Relaxed point defects in ZnTa2O6 (Pbcn)

Each is one defect in a periodic cell, named by the atoms that it adds and removes. Nearby atoms may have rearranged, and its site needn't be the most stable one. Unless it was free, the lattice is the bulk crystal's, which may come from another functional.

Ta in place of one O atom (O95Ta33Zn16, charge +3), loosely relaxed in r2SCAN:
144
Lattice="0 -11.4667 0 0 -5.7333 10.0692 -14.1808 0 0" pbc="T T T"
O -1.41 -9.125 0.32
O -1.383 -3.358 0.301
O -5.75 -0.611 0.32
O -5.995 -9.261 0.409
O -5.736 -6.322 0.352
O -1.108 -6.326 0.436
O -10.725 -3.613 0.428
O -5.97 -3.526 0.425
O -10.52 -0.744 0.402
O -10.789 -9.391 0.497
O -10.612 -6.554 0.512
O -1.115 -0.554 0.454
Ta -2.304 -7.507 1.104
Zn -0.076 -4.589 1.143
Zn -13.913 -10.452 1.187
Ta -9.273 -10.528 1.239
Ta -4.891 -10.483 1.165
Zn -7.095 -7.664 1.248
Ta -4.814 -4.691 1.202
Zn -7.092 -1.966 1.245
Ta -2.278 -1.741 1.172
Ta -11.873 -7.854 1.312
Ta -9.389 -4.744 1.327
Ta -11.894 -1.87 1.273
O -3.542 -9.282 2.045
O -13.061 -12.198 2.076
O -3.636 -12.117 2.115
O -8.213 -9.322 2.083
O -3.626 -6.416 2.076
O -8.247 -3.567 2.098
O -3.498 -3.516 2.073
O -8.399 -12.102 2.154
O -8.463 -6.368 2.174
O -12.803 -3.502 2.163
O -13.277 -7.203 2.389
O -10.512 -10.9 2.826
O -1.455 -7.969 2.832
O -1.131 -4.895 2.831
O -1.392 -2.176 2.837
O -5.747 -10.874 2.866
O -5.975 -7.923 2.94
O -5.74 -5.128 2.855
O -10.691 -2.197 2.936
O -5.986 -2.22 2.935
O -1.14 -10.602 3.042
O -10.636 -8.036 3.007
O -10.599 -5.085 2.951
Ta -13.955 -8.983 3.395
Ta -4.874 -12.5 3.729
Zn -0.011 -12.422 3.744
Ta -2.59 -9.608 3.701
Ta -4.856 -6.717 3.701
Ta -2.321 -3.78 3.712
Ta -9.327 -12.527 3.807
Zn -7.091 -9.548 3.774
Zn -0.1 -6.207 3.786
Ta -11.865 -3.84 3.819
Zn -7.086 -3.82 3.767
Ta -11.39 -9.656 3.94
Ta -9.309 -6.734 3.858
O -13.072 -10.535 4.36
O -8.213 -13.692 4.623
O -3.464 -13.596 4.592
O -8.2 -7.947 4.618
O -3.479 -7.925 4.577
O -13.031 -4.989 4.639
O -3.61 -4.999 4.574
O -12.802 -13.68 4.667
O -8.475 -10.874 4.687
O -3.669 -10.816 4.658
O -8.433 -5.141 4.676
O -12.776 -8.043 4.772
O -1.265 -9.123 5.198
O -10.597 -12.106 5.393
O -5.764 -12.061 5.392
O -5.714 -6.319 5.371
O -1.147 -6.34 5.432
O -5.943 -3.519 5.44
O -1.366 -3.409 5.356
O -1.088 -12.088 5.458
O -5.962 -9.275 5.451
O -10.557 -6.444 5.461
O -10.688 -3.543 5.462
O -10.626 -9.271 5.679
Ta -2.251 -13.266 6.25
Ta -2.258 -7.556 6.221
Ta -4.795 -4.688 6.221
Zn -7.081 -13.427 6.295
Ta -11.903 -13.277 6.321
Ta -4.872 -10.455 6.292
Zn -0.023 -10.509 6.325
Zn -7.064 -7.655 6.29
Ta -9.35 -4.716 6.339
Zn -0.016 -4.744 6.333
Ta -9.259 -10.528 6.432
Ta -11.892 -7.565 6.396
O -8.205 -15.019 7.119
O -3.455 -15.013 7.105
O -3.647 -12.159 7.123
O -13.04 -12.085 7.092
O -3.43 -9.307 7.055
O -13.059 -6.378 7.123
O -3.607 -6.438 7.081
O -12.834 -14.906 7.162
O -8.457 -12.137 7.249
O -8.16 -9.295 7.163
O -12.831 -9.22 7.217
O -8.453 -6.357 7.171
O -1.345 -7.998 7.84
O -1.353 -13.71 7.89
O -5.768 -10.86 7.93
O -5.712 -5.131 7.87
O -5.985 -13.673 7.983
O -10.739 -13.64 7.979
O -10.55 -10.797 8.012
O -1.129 -10.783 8.005
O -5.934 -7.951 7.954
O -10.74 -7.911 8.034
O -1.137 -5.062 7.978
O -10.534 -5.035 7.965
Ta -2.297 -9.596 8.736
Ta -4.826 -6.739 8.72
Ta -11.913 -15.376 8.771
Zn -7.076 -15.285 8.779
Ta -2.282 -15.348 8.754
Ta -4.862 -12.48 8.758
Zn -14.158 -12.416 8.821
Ta -9.341 -6.805 8.828
Zn -0.016 -6.684 8.805
Ta -9.401 -12.531 8.925
Ta -11.924 -9.666 8.86
Zn -7.095 -9.549 8.855
O -13.011 -16.598 9.545
O -3.644 -16.472 9.635
O -3.482 -13.588 9.607
O -3.628 -10.73 9.634
O -8.213 -7.973 9.635
O -3.453 -7.84 9.599
O -8.41 -16.638 9.66
O -12.821 -13.8 9.724
O -8.278 -13.742 9.672
O -13.035 -10.852 9.712
O -8.489 -10.93 9.748
O -12.838 -8.046 9.723

Ta in place of one O atom (O95Ta33Zn16, charge +5), loosely relaxed in r2SCAN:
144
Lattice="0 -11.4667 0 0 -5.7333 10.0692 -14.1808 0 0" pbc="T T T"
O -1.377 -9.159 0.337
O -5.729 -6.335 0.342
O -1.404 -3.402 0.269
O -5.752 -0.618 0.311
O -5.995 -9.263 0.407
O -1.088 -6.343 0.438
O -10.72 -3.589 0.442
O -5.972 -3.538 0.416
O -10.526 -0.727 0.402
O -1.196 -0.67 0.357
O -10.596 -6.486 0.503
O -10.788 -9.347 0.551
Zn -0.122 -10.672 1.091
Ta -4.9 -10.5 1.145
Ta -2.297 -7.508 1.099
Zn -0.07 -4.565 1.128
Ta -9.256 -10.528 1.249
Ta -4.82 -4.709 1.178
Ta -2.348 -1.833 1.166
Ta -11.767 -7.749 1.302
Zn -7.096 -7.658 1.253
Ta -9.376 -4.721 1.334
Zn -7.083 -1.978 1.254
Ta -11.913 -1.824 1.288
O -3.516 -9.298 2.034
O -13.099 -12.126 2.073
O -3.627 -12.123 2.105
O -8.217 -9.316 2.098
O -3.613 -6.429 2.066
O -8.242 -3.553 2.124
O -3.5 -3.519 2.056
O -8.399 -12.094 2.166
O -8.485 -6.367 2.183
O -12.812 -3.458 2.175
O -13.259 -7.254 2.416
O -10.554 -10.949 2.796
O -1.448 -7.936 2.85
O -5.736 -5.143 2.842
O -1.141 -4.862 2.795
O -1.403 -2.169 2.819
O -5.734 -10.878 2.859
O -0.985 -10.408 2.907
O -5.97 -7.929 2.929
O -10.621 -5.093 2.943
O -10.702 -2.188 2.939
O -5.981 -2.233 2.93
O -10.663 -8.084 3.042
Ta -13.986 -8.827 3.563
Ta -4.872 -12.509 3.717
Ta -2.61 -9.603 3.682
Ta -4.857 -6.717 3.683
Ta -2.329 -3.775 3.721
Zn -14.173 -12.46 3.752
Ta -9.318 -12.539 3.818
Zn -7.079 -9.546 3.77
Zn -0.094 -6.102 3.763
Ta -11.854 -3.821 3.819
Zn -7.084 -3.838 3.774
Ta -11.393 -9.761 3.944
Ta -9.32 -6.74 3.872
O -13.091 -10.494 4.469
O -3.462 -7.978 4.542
O -8.21 -13.701 4.635
O -3.459 -13.608 4.589
O -3.636 -10.834 4.636
O -8.198 -7.941 4.623
O -3.599 -5.017 4.566
O -12.798 -13.67 4.693
O -8.5 -10.862 4.668
O -8.455 -5.145 4.69
O -13.021 -4.959 4.663
O -12.827 -7.997 4.813
O -1.228 -9.135 5.158
O -1.357 -3.411 5.349
O -10.616 -12.082 5.383
O -5.754 -12.067 5.378
O -1.093 -12.084 5.408
O -5.956 -9.286 5.438
O -1.134 -6.364 5.412
O -5.697 -6.334 5.363
O -5.941 -3.533 5.427
O -10.579 -6.451 5.476
O -10.691 -3.528 5.478
O -10.644 -9.258 5.635
Ta -2.239 -13.26 6.24
Ta -2.267 -7.553 6.216
Ta -4.792 -4.694 6.214
Zn -7.057 -13.44 6.28
Ta -11.89 -13.288 6.349
Zn -14.147 -10.554 6.338
Ta -4.874 -10.469 6.282
Zn -7.059 -7.648 6.277
Zn -0.01 -4.713 6.344
Ta -9.266 -10.506 6.42
Ta -9.356 -4.708 6.36
Ta -11.867 -7.536 6.476
O -3.415 -9.316 7.011
O -8.213 -15.007 7.131
O -3.446 -15.019 7.096
O -3.637 -12.164 7.113
O -13.031 -12.104 7.129
O -3.6 -6.444 7.071
O -12.829 -14.899 7.219
O -8.441 -12.123 7.221
O -8.166 -9.282 7.154
O -12.81 -9.196 7.243
O -13.051 -6.353 7.163
O -8.46 -6.346 7.181
O -1.344 -8.024 7.811
O -1.346 -13.716 7.883
O -5.76 -10.866 7.92
O -5.941 -7.953 7.934
O -5.709 -5.136 7.858
O -5.974 -13.678 7.969
O -10.744 -13.629 8.03
O -10.539 -10.782 8.004
O -1.12 -10.811 7.978
O -10.718 -7.91 8.045
O -1.14 -5.066 7.972
O -10.552 -5.028 7.994
Ta -2.286 -15.349 8.735
Ta -4.848 -12.49 8.749
Ta -2.3 -9.631 8.7
Ta -4.832 -6.75 8.707
Ta -11.927 -15.386 8.83
Zn -7.059 -15.276 8.773
Zn -14.162 -12.419 8.828
Zn -7.088 -9.539 8.839
Ta -9.317 -6.79 8.85
Zn -0.034 -6.734 8.777
Ta -9.354 -12.51 8.885
Ta -11.907 -9.669 8.891
O -13.06 -16.559 9.637
O -3.641 -16.475 9.623
O -3.459 -13.601 9.603
O -3.627 -10.756 9.617
O -3.49 -7.892 9.572
O -8.401 -16.621 9.669
O -8.267 -13.72 9.677
O -13.016 -10.863 9.734
O -12.831 -8.034 9.737
O -8.2 -7.966 9.65
O -12.825 -13.816 9.83
O -8.48 -10.912 9.752

Ta in place of one O atom (O95Ta33Zn16, charge +7), loosely relaxed in r2SCAN:
144
Lattice="0 -11.4667 0 0 -5.7333 10.0692 -14.1808 0 0" pbc="T T T"
O -1.424 -3.366 0.298
O -10.665 -9.354 0.412
O -5.992 -9.229 0.424
O -1.366 -9.144 0.397
O -10.576 -6.46 0.433
O -5.708 -6.332 0.378
O -10.715 -3.558 0.395
O -5.967 -3.522 0.406
O -10.509 -0.699 0.395
O -5.786 -0.582 0.352
O -1.19 -0.628 0.384
O -1.011 -6.326 0.496
Zn -0.096 -10.62 1.098
Ta -11.588 -7.9 1.097
Ta -2.26 -7.476 1.12
Zn -0.064 -4.502 1.128
Ta -9.153 -10.611 1.247
Ta -4.911 -10.474 1.16
Ta -4.821 -4.683 1.181
Zn -7.078 -2.002 1.239
Ta -2.362 -1.776 1.176
Zn -7.096 -7.635 1.261
Ta -9.372 -4.689 1.292
Ta -11.927 -1.789 1.276
O -13.107 -12.085 2.071
O -3.638 -12.075 2.143
O -8.215 -9.3 2.069
O -3.508 -9.221 2.055
O -3.557 -6.416 2.117
O -8.481 -6.341 2.144
O -8.238 -3.536 2.1
O -3.525 -3.479 2.074
O -12.813 -3.423 2.14
O -8.362 -12.114 2.174
O -12.838 -9.019 2.302
O -10.507 -10.847 2.822
O -5.74 -5.12 2.847
O -1.156 -4.819 2.802
O -1.424 -2.143 2.829
O -5.719 -10.838 2.895
O -1.174 -7.804 2.875
O -10.604 -5.053 2.898
O -10.713 -2.15 2.913
O -5.991 -2.219 2.933
O -1.144 -10.456 3.021
O -10.718 -7.945 2.981
O -5.964 -7.906 2.954
Ta -4.893 -12.504 3.737
Ta -2.772 -9.602 3.736
Ta -4.874 -6.666 3.695
Ta -2.36 -3.738 3.726
Ta -9.326 -12.563 3.834
Zn -0.002 -12.54 3.756
Zn -7.081 -9.526 3.773
Ta -14.171 -9.045 3.799
Ta -9.29 -6.676 3.846
Zn -0.359 -6.161 3.849
Ta -11.894 -3.864 3.791
Zn -7.073 -3.807 3.761
Ta -11.395 -9.613 3.862
O -13.011 -10.539 4.432
O -13.075 -5.076 4.498
O -8.228 -13.731 4.638
O -3.466 -13.58 4.616
O -8.477 -10.882 4.65
O -8.216 -7.931 4.584
O -3.447 -7.941 4.556
O -3.608 -4.989 4.597
O -12.806 -13.708 4.67
O -3.671 -10.863 4.701
O -12.848 -7.968 4.71
O -8.431 -5.121 4.674
O -1.317 -9.122 5.236
O -10.578 -12.132 5.393
O -5.777 -12.054 5.402
O -10.591 -6.448 5.431
O -5.694 -6.315 5.388
O -10.726 -3.569 5.449
O -5.941 -3.509 5.435
O -1.364 -3.384 5.357
O -1.061 -12.063 5.455
O -10.632 -9.273 5.525
O -5.958 -9.274 5.46
O -1.21 -6.332 5.552
Ta -4.801 -4.661 6.247
Zn -7.045 -13.436 6.283
Ta -11.87 -13.3 6.311
Ta -2.234 -13.239 6.267
Ta -4.918 -10.471 6.338
Zn -7.063 -7.638 6.267
Ta -2.353 -7.532 6.324
Ta -9.341 -4.693 6.34
Zn -0.076 -4.704 6.322
Ta -9.248 -10.505 6.387
Ta -11.895 -7.499 6.43
Zn -14.117 -10.628 6.466
O -8.227 -14.981 7.127
O -3.44 -15.004 7.135
O -12.863 -14.926 7.143
O -13.001 -12.138 7.143
O -3.642 -12.147 7.144
O -8.178 -9.261 7.122
O -3.448 -9.294 7.051
O -3.64 -6.399 7.141
O -13.06 -6.313 7.128
O -8.408 -12.104 7.184
O -12.81 -9.185 7.175
O -8.465 -6.337 7.15
O -1.342 -13.705 7.907
O -1.359 -8.011 7.858
O -10.555 -5.057 7.949
O -5.732 -5.114 7.885
O -10.737 -13.659 7.991
O -5.955 -13.678 7.984
O -5.786 -10.875 7.97
O -10.536 -10.765 7.953
O -1.133 -10.811 8.04
O -10.735 -7.89 7.978
O -5.963 -7.943 7.953
O -1.133 -5.05 8.026
Ta -11.941 -15.416 8.704
Ta -2.313 -9.617 8.742
Ta -4.885 -6.732 8.749
Ta -2.28 -15.332 8.773
Zn -7.061 -15.245 8.776
Ta -9.327 -12.494 8.831
Ta -4.844 -12.492 8.778
Zn -14.154 -12.414 8.843
Zn -7.11 -9.532 8.833
Ta -9.327 -6.793 8.815
Zn -0.031 -6.713 8.789
Ta -11.897 -9.641 8.858
O -8.367 -16.635 9.632
O -13.025 -16.539 9.627
O -3.411 -13.555 9.641
O -3.623 -10.752 9.649
O -8.219 -7.966 9.63
O -3.513 -7.861 9.597
O -3.648 -16.445 9.665
O -8.249 -13.686 9.652
O -8.473 -10.897 9.71
O -13.011 -10.817 9.707
O -12.822 -8 9.704
O -12.813 -13.782 9.768

Ta in place of one O atom (O95Ta33Zn16, charge -1), loosely relaxed in r2SCAN:
144
Lattice="0 -11.4667 0 0 -5.7333 10.0692 -14.1808 0 0" pbc="T T T"
O -10.721 -9.309 0.418
O -5.973 -9.259 0.446
O -1.381 -9.192 0.37
O -10.549 -6.431 0.416
O -5.749 -6.325 0.373
O -10.713 -3.578 0.417
O -5.97 -3.521 0.444
O -1.381 -3.471 0.365
O -10.539 -0.715 0.433
O -1.155 -0.664 0.436
O -5.738 -0.588 0.362
O -1.124 -6.405 0.469
Zn -14.161 -10.504 1.247
Ta -4.832 -10.439 1.226
Ta -2.289 -7.572 1.219
Ta -4.83 -4.707 1.222
Zn -7.079 -1.926 1.246
Ta -2.305 -1.857 1.176
Ta -9.357 -10.432 1.279
Ta -11.924 -7.576 1.279
Zn -7.107 -7.645 1.265
Zn -0.011 -4.793 1.263
Ta -9.346 -4.717 1.295
Ta -11.851 -1.923 1.308
O -13.112 -12.151 2.032
O -3.633 -12.177 2.102
O -8.359 -12.044 2.125
O -3.5 -9.281 2.098
O -12.855 -9.167 2.128
O -8.228 -9.248 2.083
O -13.044 -6.399 2.102
O -3.642 -6.429 2.105
O -3.487 -3.58 2.111
O -8.222 -3.527 2.089
O -8.438 -6.315 2.17
O -12.797 -3.507 2.165
O -5.73 -10.866 2.885
O -10.533 -10.782 2.9
O -1.172 -10.727 2.919
O -1.392 -7.969 2.881
O -10.674 -7.888 2.894
O -5.744 -5.127 2.885
O -10.553 -5.044 2.933
O -1.414 -2.281 2.859
O -10.628 -2.167 2.941
O -5.97 -7.924 2.954
O -1.132 -5.05 2.968
O -5.959 -2.198 2.964
Ta -4.821 -12.482 3.744
Zn -0.351 -12.341 3.714
Ta -4.84 -6.738 3.744
Ta -9.175 -12.429 3.828
Ta -2.311 -9.567 3.766
Ta -11.898 -9.48 3.802
Zn -7.069 -9.512 3.764
Ta -9.358 -6.753 3.821
Zn -0.039 -6.693 3.778
Ta -11.94 -3.986 3.838
Ta -2.288 -3.888 3.753
Zn -7.089 -3.811 3.789
Ta -11.895 -12.097 3.889
O -12.927 -13.845 4.604
O -3.463 -13.607 4.63
O -3.641 -10.747 4.62
O -8.208 -7.921 4.606
O -3.489 -7.87 4.619
O -13.062 -5.157 4.628
O -3.641 -5.02 4.622
O -8.193 -13.729 4.657
O -8.37 -10.826 4.691
O -8.455 -5.136 4.682
O -12.917 -7.999 4.751
O -5.735 -12.061 5.399
O -1.385 -9.156 5.37
O -10.57 -6.432 5.444
O -5.747 -6.322 5.4
O -10.743 -3.584 5.447
O -1.38 -3.448 5.4
O -10.422 -12.133 5.536
O -1.16 -12.088 5.514
O -10.666 -9.241 5.481
O -5.954 -9.249 5.477
O -1.159 -6.367 5.49
O -5.948 -3.527 5.485
Zn -13.498 -10.76 5.801
Zn -7.086 -13.393 6.324
Ta -11.894 -13.344 6.326
Ta -2.273 -13.295 6.285
Ta -4.835 -10.444 6.262
Ta -11.931 -7.569 6.347
Zn -7.094 -7.647 6.302
Ta -2.253 -7.593 6.269
Zn -0.028 -4.789 6.32
Ta -9.359 -4.71 6.338
Ta -4.825 -4.714 6.271
Ta -9.354 -10.404 6.351
O -8.221 -15.007 7.135
O -3.475 -15.05 7.147
O -3.65 -12.181 7.145
O -3.469 -9.323 7.129
O -8.202 -9.235 7.139
O -3.643 -6.452 7.138
O -12.862 -14.984 7.185
O -13.044 -12.198 7.192
O -8.415 -12.032 7.217
O -12.792 -9.234 7.17
O -13.072 -6.409 7.15
O -8.46 -6.322 7.188
O -1.374 -13.757 7.924
O -5.741 -10.862 7.92
O -1.365 -8.014 7.925
O -5.745 -5.129 7.921
O -5.968 -13.665 8.004
O -10.681 -13.646 8.006
O -10.528 -10.732 7.986
O -10.725 -7.875 7.986
O -5.97 -7.931 7.993
O -1.154 -5.09 8.013
O -10.561 -5.026 7.964
O -1.186 -10.89 8.069
Ta -2.276 -15.361 8.784
Ta -11.926 -15.342 8.825
Zn -7.102 -15.266 8.828
Ta -9.361 -12.482 8.84
Ta -4.837 -12.476 8.788
Zn -0.016 -12.387 8.801
Ta -2.258 -9.655 8.751
Ta -11.941 -9.618 8.847
Zn -7.095 -9.535 8.824
Zn -14.165 -6.69 8.845
Ta -4.837 -6.745 8.77
Ta -9.369 -6.75 8.852
O -13.056 -16.525 9.623
O -8.217 -13.653 9.643
O -8.226 -7.929 9.63
O -8.45 -16.595 9.693
O -3.641 -16.486 9.66
O -12.825 -13.727 9.698
O -3.481 -13.614 9.651
O -8.433 -10.856 9.725
O -13.054 -10.804 9.658
O -3.651 -10.756 9.664
O -12.832 -8.021 9.7
O -3.501 -7.884 9.657

Ta in place of one O atom (O95Ta33Zn16, charge -3), loosely relaxed in r2SCAN:
144
Lattice="0 -11.4667 0 0 -5.7333 10.0692 -14.1808 0 0" pbc="T T T"
O -10.597 -0.675 0.192
O -5.69 -0.615 0.337
O -10.779 -9.333 0.431
O -5.948 -9.269 0.438
O -1.371 -9.205 0.356
O -10.571 -6.44 0.439
O -1.129 -6.398 0.43
O -5.735 -6.347 0.361
O -5.952 -3.547 0.394
O -1.349 -3.478 0.355
O -1.131 -0.675 0.437
O -10.679 -3.513 0.48
Ta -4.793 -10.462 1.164
Zn -0.002 -10.549 1.247
Ta -2.265 -7.58 1.205
Ta -4.843 -4.729 1.211
Zn -7.087 -1.958 1.224
Ta -2.255 -1.872 1.21
Zn -7.215 -7.782 1.294
Ta -11.924 -7.609 1.258
Zn -14.109 -4.743 1.266
Ta -9.365 -4.718 1.268
Ta -9.55 -10.726 1.369
Ta -11.731 -1.7 1.445
O -8.4 -12.215 2.033
O -8.179 -3.592 2.041
O -3.59 -12.2 2.087
O -13.062 -12.109 2.122
O -8.239 -9.373 2.14
O -3.459 -9.329 2.087
O -12.918 -9.196 2.113
O -3.62 -6.457 2.092
O -13.049 -6.404 2.058
O -8.457 -6.353 2.141
O -3.456 -3.602 2.086
O -12.82 -3.429 2.176
O -5.662 -10.919 2.835
O -1.366 -7.997 2.867
O -10.766 -7.863 2.943
O -5.953 -7.939 2.944
O -5.722 -5.143 2.872
O -1.128 -5.069 2.93
O -10.559 -5.036 2.932
O -1.36 -2.286 2.876
O -5.889 -2.244 2.91
O -1.133 -10.802 2.964
O -10.735 -2.275 3.082
Ta -4.793 -12.523 3.718
Ta -9.492 -12.277 3.718
Zn -6.822 -9.611 3.741
Ta -2.263 -9.612 3.735
Ta -4.828 -6.736 3.732
Ta -2.265 -3.9 3.734
Zn -14.177 -12.444 3.798
Ta -9.537 -9.495 3.804
Zn -14.173 -6.63 3.764
Ta -9.391 -6.643 3.793
Ta -11.93 -3.874 3.797
Zn -7.213 -3.644 3.803
Ta -12.184 -9.564 3.862
O -8.22 -13.572 4.534
O -3.445 -13.647 4.608
O -3.602 -10.758 4.61
O -8.221 -7.896 4.609
O -3.456 -7.877 4.607
O -13.077 -5.065 4.607
O -3.628 -5.025 4.607
O -12.871 -13.772 4.71
O -13.058 -10.952 4.695
O -8.187 -10.91 4.677
O -12.91 -7.916 4.719
O -8.429 -5.095 4.666
O -5.674 -12.078 5.376
O -1.35 -9.201 5.391
O -10.583 -6.397 5.437
O -5.724 -6.334 5.39
O -1.363 -3.48 5.393
O -1.158 -12.139 5.482
O -5.886 -9.254 5.475
O -10.841 -9.204 5.527
O -1.151 -6.381 5.47
O -10.759 -3.592 5.487
O -5.955 -3.522 5.464
O -10.53 -12.257 5.594
Zn -7.205 -13.339 6.199
Ta -4.845 -4.712 6.244
Ta -11.929 -13.335 6.345
Ta -2.269 -13.335 6.261
Zn -14.135 -10.546 6.347
Ta -9.426 -10.502 6.289
Ta -4.797 -10.481 6.259
Zn -7.148 -7.715 6.294
Ta -2.249 -7.588 6.254
Zn -14.139 -4.801 6.315
Ta -9.362 -4.672 6.311
Ta -11.89 -7.546 6.371
O -3.464 -15.063 7.127
O -8.22 -14.972 7.105
O -3.626 -12.204 7.139
O -8.229 -9.303 7.065
O -3.448 -9.335 7.132
O -3.616 -6.464 7.122
O -8.433 -6.307 7.107
O -12.841 -14.945 7.224
O -13.067 -12.156 7.165
O -8.422 -12.09 7.227
O -12.853 -9.155 7.244
O -13.07 -6.383 7.159
O -1.359 -13.746 7.914
O -5.721 -10.887 7.906
O -1.358 -8.012 7.916
O -10.703 -7.857 7.942
O -5.718 -5.151 7.905
O -10.549 -5.009 7.926
O -5.976 -13.689 7.979
O -10.739 -13.65 8.011
O -1.134 -10.814 7.989
O -5.95 -7.952 7.956
O -1.134 -5.087 7.989
O -10.573 -10.736 8.062
Ta -4.818 -6.775 8.739
Ta -2.25 -15.359 8.754
Zn -7.164 -15.261 8.829
Ta -9.388 -12.471 8.82
Ta -4.856 -12.515 8.774
Zn -14.137 -12.385 8.84
Zn -7.158 -9.568 8.756
Ta -2.267 -9.633 8.775
Ta -9.253 -6.69 8.821
Ta -11.884 -15.382 8.863
Ta -11.91 -9.516 8.903
Zn -14.097 -6.722 8.87
O -8.376 -16.626 9.635
O -13.077 -16.526 9.636
O -3.608 -16.502 9.626
O -8.245 -13.644 9.642
O -3.472 -13.63 9.647
O -13.047 -10.755 9.643
O -8.192 -7.973 9.577
O -3.455 -7.901 9.639
O -12.851 -13.739 9.694
O -8.443 -10.876 9.71
O -3.619 -10.762 9.65
O -12.756 -7.952 9.785

Ta in place of one O atom (O95Ta33Zn16, charge +2, atomic moments summing to 0.8 μB), loosely relaxed in r2SCAN:
144
Lattice="0 -11.4667 0 0 -5.7333 10.0692 -14.1808 0 0" pbc="T T T"
O -1.414 -9.125 0.324
O -1.379 -3.367 0.306
O -5.75 -0.62 0.32
O -10.75 -9.418 0.449
O -5.999 -9.269 0.413
O -5.736 -6.327 0.353
O -1.116 -6.323 0.427
O -10.727 -3.613 0.426
O -5.971 -3.536 0.412
O -10.517 -0.756 0.398
O -1.118 -0.56 0.448
O -10.574 -6.574 0.514
Ta -2.307 -7.504 1.104
Ta -9.275 -10.534 1.235
Ta -4.897 -10.493 1.165
Zn -13.88 -10.416 1.173
Ta -4.815 -4.694 1.201
Zn -0.067 -4.611 1.152
Zn -7.107 -1.989 1.237
Ta -2.274 -1.745 1.172
Zn -7.11 -7.671 1.251
Ta -9.4 -4.768 1.318
Ta -11.892 -1.87 1.269
Ta -11.885 -7.939 1.412
O -3.557 -9.282 2.042
O -13.061 -12.19 2.067
O -8.39 -12.116 2.147
O -3.637 -12.122 2.115
O -8.229 -9.316 2.092
O -3.635 -6.415 2.073
O -8.25 -3.584 2.085
O -3.497 -3.521 2.072
O -8.432 -6.356 2.192
O -12.805 -3.499 2.16
O -13.332 -7.189 2.376
O -10.497 -10.92 2.821
O -1.494 -7.959 2.842
O -1.13 -4.897 2.84
O -1.391 -2.174 2.84
O -5.749 -10.879 2.869
O -5.975 -7.924 2.941
O -5.741 -5.124 2.856
O -10.694 -2.195 2.931
O -5.982 -2.225 2.928
O -1.16 -10.597 3.032
O -10.582 -5.059 2.963
O -10.649 -7.884 3.085
Ta -13.99 -8.983 3.409
Ta -4.876 -12.505 3.731
Zn -0.003 -12.406 3.736
Ta -2.608 -9.605 3.699
Ta -4.862 -6.715 3.702
Ta -2.318 -3.779 3.715
Ta -9.325 -12.521 3.803
Ta -11.426 -9.602 3.829
Zn -7.104 -9.551 3.783
Zn -0.085 -6.21 3.803
Ta -11.86 -3.833 3.813
Zn -7.094 -3.81 3.767
Ta -9.269 -6.708 3.883
O -13.09 -10.518 4.369
O -8.207 -13.691 4.618
O -3.463 -13.595 4.595
O -8.171 -7.942 4.636
O -3.494 -7.922 4.585
O -13.029 -4.977 4.642
O -3.612 -4.995 4.575
O -12.801 -13.672 4.657
O -8.46 -10.889 4.684
O -3.673 -10.821 4.66
O -8.421 -5.107 4.701
O -12.822 -8.014 4.774
O -1.291 -9.125 5.206
O -10.585 -12.125 5.396
O -5.762 -12.067 5.394
O -5.716 -6.316 5.375
O -1.154 -6.338 5.439
O -5.941 -3.508 5.446
O -1.367 -3.409 5.358
O -1.089 -12.087 5.453
O -5.953 -9.281 5.452
O -10.544 -6.422 5.485
O -10.688 -3.535 5.458
O -10.603 -9.254 5.611
Ta -2.259 -7.56 6.224
Ta -4.802 -4.685 6.223
Zn -7.112 -13.406 6.312
Ta -11.897 -13.281 6.315
Ta -2.244 -13.266 6.253
Zn -14.179 -10.518 6.322
Ta -4.871 -10.462 6.296
Zn -7.07 -7.667 6.309
Zn 0.001 -4.752 6.34
Ta -9.289 -10.517 6.408
Ta -11.88 -7.576 6.372
Ta -9.365 -4.703 6.359
O -8.203 -15.011 7.127
O -3.453 -15.017 7.107
O -12.828 -14.91 7.149
O -3.644 -12.163 7.126
O -13.038 -12.09 7.09
O -3.432 -9.312 7.063
O -13.051 -6.395 7.116
O -3.609 -6.442 7.084
O -8.472 -12.122 7.247
O -8.167 -9.304 7.156
O -12.819 -9.225 7.206
O -8.443 -6.349 7.174
O -1.346 -7.999 7.845
O -1.35 -13.711 7.895
O -5.766 -10.866 7.931
O -5.711 -5.134 7.874
O -5.979 -13.677 7.981
O -10.727 -13.648 7.957
O -10.559 -10.795 8.002
O -1.124 -10.788 8
O -5.931 -7.959 7.956
O -10.734 -7.92 8.024
O -1.135 -5.062 7.978
O -10.53 -5.036 7.971
Ta -2.286 -9.605 8.738
Ta -4.826 -6.745 8.72
Ta -11.924 -15.35 8.788
Zn -7.085 -15.283 8.782
Ta -2.281 -15.349 8.754
Ta -4.863 -12.484 8.76
Zn -14.108 -12.437 8.842
Zn -7.12 -9.571 8.848
Ta -9.344 -6.803 8.819
Zn 0 -6.686 8.804
Ta -9.422 -12.538 8.945
Ta -11.919 -9.665 8.856
O -13.01 -16.61 9.538
O -3.644 -16.474 9.635
O -3.485 -13.593 9.606
O -3.626 -10.734 9.635
O -8.213 -7.976 9.621
O -3.453 -7.843 9.602
O -8.395 -16.653 9.663
O -12.808 -13.814 9.707
O -8.262 -13.741 9.663
O -8.485 -10.929 9.739
O -13.04 -10.84 9.705
O -12.836 -8.043 9.718
